Relaxed structures: Sb(0001) on LiF(001) (rock salt structure)

The metal film is strained to fit the substrate, and the learned potential PET-MAD placed it. DFT then relaxed the substrate's upper half and the film's two nearest planes, with the rest of the film rigid.

The strained film alone (36 Sb atoms), relaxed in r2SCAN+rVV10:
36
Lattice="-8.4285 0 0 -2.8095 -11.238 0 0 0 31.9126" pbc="T T F"
Sb -7.105 -7.99 17.082
Sb -2.887 -8.001 17.071
Sb -8.967 -4.247 17.071
Sb -4.773 -4.243 17.08
Sb -6.626 -0.487 17.078
Sb -2.428 -0.495 17.074
Sb -9.246 -9.257 18.621
Sb -5.031 -9.261 18.612
Sb -6.907 -5.515 18.622
Sb -2.69 -5.516 18.598
Sb -8.776 -1.764 18.6
Sb -4.563 -1.766 18.617
Sb -7.088 -10.555 21.049
Sb -2.874 -10.555 21.049
Sb -8.961 -6.809 21.049
Sb -4.747 -6.809 21.049
Sb -6.62 -3.063 21.049
Sb -2.406 -3.063 21.049
Sb -6.932 -8.058 22.56
Sb -2.718 -8.058 22.56
Sb -8.805 -4.312 22.56
Sb -4.591 -4.312 22.56
Sb -6.464 -0.566 22.56
Sb -2.25 -0.566 22.56
Sb -9.118 -9.306 24.831
Sb -4.903 -9.306 24.831
Sb -6.776 -5.56 24.831
Sb -2.562 -5.56 24.831
Sb -8.649 -1.814 24.831
Sb -4.435 -1.814 24.831
Sb -7.088 -10.555 26.341
Sb -2.874 -10.555 26.341
Sb -8.961 -6.809 26.341
Sb -4.747 -6.809 26.341
Sb -6.62 -3.063 26.341
Sb -2.406 -3.063 26.341

The substrate's slab alone (60 F and 60 Li atoms), relaxed in r2SCAN+rVV10:
120
Lattice="-8.4285 0 0 -2.8095 -11.238 0 0 0 31.9126" pbc="T T F"
F -9.834 -9.831 5.5
F -7.024 -9.831 5.5
F -4.215 -9.831 5.5
F -9.834 -7.022 5.5
F -7.024 -7.022 5.5
F -4.215 -7.022 5.5
F -7.024 -4.212 5.5
F -4.215 -4.212 5.5
F -1.405 -4.212 5.5
F -7.024 -1.403 5.5
F -4.215 -1.403 5.5
F -1.405 -1.403 5.5
Li -8.428 -11.235 5.559
Li -5.619 -11.235 5.559
Li -2.809 -11.235 5.559
Li -8.428 -8.426 5.559
Li -5.619 -8.426 5.559
Li -2.809 -8.426 5.559
Li -8.428 -5.616 5.559
Li -5.619 -5.616 5.559
Li -2.809 -5.616 5.559
Li -8.428 -2.807 5.559
Li -5.619 -2.807 5.559
Li -2.809 -2.807 5.559
F -8.428 -11.236 7.512
F -5.619 -11.236 7.512
F -2.809 -11.236 7.512
Li -9.833 -9.831 7.5
Li -7.023 -9.831 7.5
Li -4.214 -9.831 7.5
F -8.428 -8.427 7.512
F -5.619 -8.427 7.512
F -2.809 -8.427 7.512
Li -9.833 -7.022 7.5
Li -7.023 -7.022 7.5
Li -4.214 -7.022 7.5
F -8.428 -5.617 7.512
F -5.619 -5.617 7.512
F -2.809 -5.617 7.512
Li -7.023 -4.212 7.5
Li -4.214 -4.212 7.5
Li -1.404 -4.212 7.5
F -8.428 -2.808 7.512
F -5.619 -2.808 7.512
F -2.809 -2.808 7.512
Li -7.023 -1.403 7.5
Li -4.214 -1.403 7.5
Li -1.404 -1.403 7.5
F -9.833 -9.833 9.497
F -7.024 -9.833 9.497
F -4.214 -9.833 9.497
Li -8.428 -8.428 9.497
Li -5.619 -8.428 9.497
Li -2.809 -8.428 9.497
F -9.833 -7.024 9.497
F -7.024 -7.024 9.497
F -4.214 -7.024 9.497
Li -8.428 -5.619 9.497
Li -5.619 -5.619 9.497
Li -2.809 -5.619 9.497
F -7.024 -4.214 9.497
F -4.214 -4.214 9.497
F -1.405 -4.214 9.497
Li -8.428 -2.809 9.497
Li -5.619 -2.809 9.497
Li -2.809 -2.809 9.497
F -7.024 -1.405 9.497
F -4.214 -1.405 9.497
F -1.405 -1.405 9.497
Li -5.619 0 9.497
Li -2.809 0 9.497
Li 0 0 9.497
Li -9.836 -9.836 11.489
Li -7.027 -9.836 11.489
Li -4.217 -9.836 11.489
F -8.431 -8.431 11.477
F -5.622 -8.431 11.477
F -2.812 -8.431 11.477
Li -9.836 -7.027 11.489
Li -7.027 -7.027 11.489
Li -4.217 -7.027 11.489
F -8.431 -5.622 11.477
F -5.622 -5.622 11.477
F -2.812 -5.622 11.477
Li -7.027 -4.217 11.489
Li -4.217 -4.217 11.489
Li -1.408 -4.217 11.489
F -8.431 -2.812 11.477
F -5.622 -2.812 11.477
F -2.812 -2.812 11.477
Li -7.027 -1.408 11.489
Li -4.217 -1.408 11.489
Li -1.408 -1.408 11.489
F -5.622 -0.003 11.477
F -2.812 -0.003 11.477
F -0.003 -0.003 11.477
Li -8.433 -8.43 13.426
Li -5.623 -8.43 13.426
Li -2.814 -8.43 13.426
Li -8.433 -5.621 13.426
Li -5.623 -5.621 13.426
Li -2.814 -5.621 13.426
Li -8.433 -2.811 13.426
Li -5.623 -2.811 13.426
Li -2.814 -2.811 13.426
Li -5.623 -0.002 13.426
Li -2.814 -0.002 13.426
Li -0.004 -0.002 13.426
F -9.835 -9.84 13.485
F -7.026 -9.84 13.485
F -4.216 -9.84 13.485
F -9.835 -7.03 13.485
F -7.026 -7.03 13.485
F -4.216 -7.03 13.485
F -7.026 -4.221 13.485
F -4.216 -4.221 13.485
F -1.407 -4.221 13.485
F -7.026 -1.411 13.485
F -4.216 -1.411 13.485
F -1.407 -1.411 13.485

The strained film alone (36 Sb atoms), relaxed in r2SCAN+rVV10:
36
Lattice="-8.4285 0 0 -2.8095 -11.238 0 0 0 31.9126" pbc="T T F"
Sb -7.212 -7.95 15.605
Sb -2.998 -7.95 15.605
Sb -9.085 -4.204 15.605
Sb -4.871 -4.204 15.605
Sb -6.744 -0.458 15.605
Sb -2.53 -0.458 15.605
Sb -9.355 -9.219 17.135
Sb -5.141 -9.219 17.135
Sb -7.014 -5.473 17.135
Sb -2.8 -5.473 17.135
Sb -4.673 -1.727 17.135
Sb -0.458 -1.727 17.135
Sb -7.209 -10.508 19.512
Sb -2.995 -10.508 19.512
Sb -9.082 -6.762 19.512
Sb -4.868 -6.762 19.512
Sb -6.741 -3.016 19.512
Sb -2.527 -3.016 19.512
Sb -7.053 -8.011 21.022
Sb -2.839 -8.011 21.022
Sb -8.926 -4.265 21.022
Sb -4.712 -4.265 21.022
Sb -6.585 -0.519 21.022
Sb -2.37 -0.519 21.022
Sb -9.238 -9.26 23.293
Sb -5.024 -9.26 23.293
Sb -6.897 -5.514 23.293
Sb -2.683 -5.514 23.293
Sb -8.77 -1.768 23.293
Sb -4.556 -1.768 23.293
Sb -7.209 -10.508 24.804
Sb -2.995 -10.508 24.804
Sb -9.082 -6.762 24.804
Sb -4.868 -6.762 24.804
Sb -6.741 -3.016 24.804
Sb -2.527 -3.016 24.804
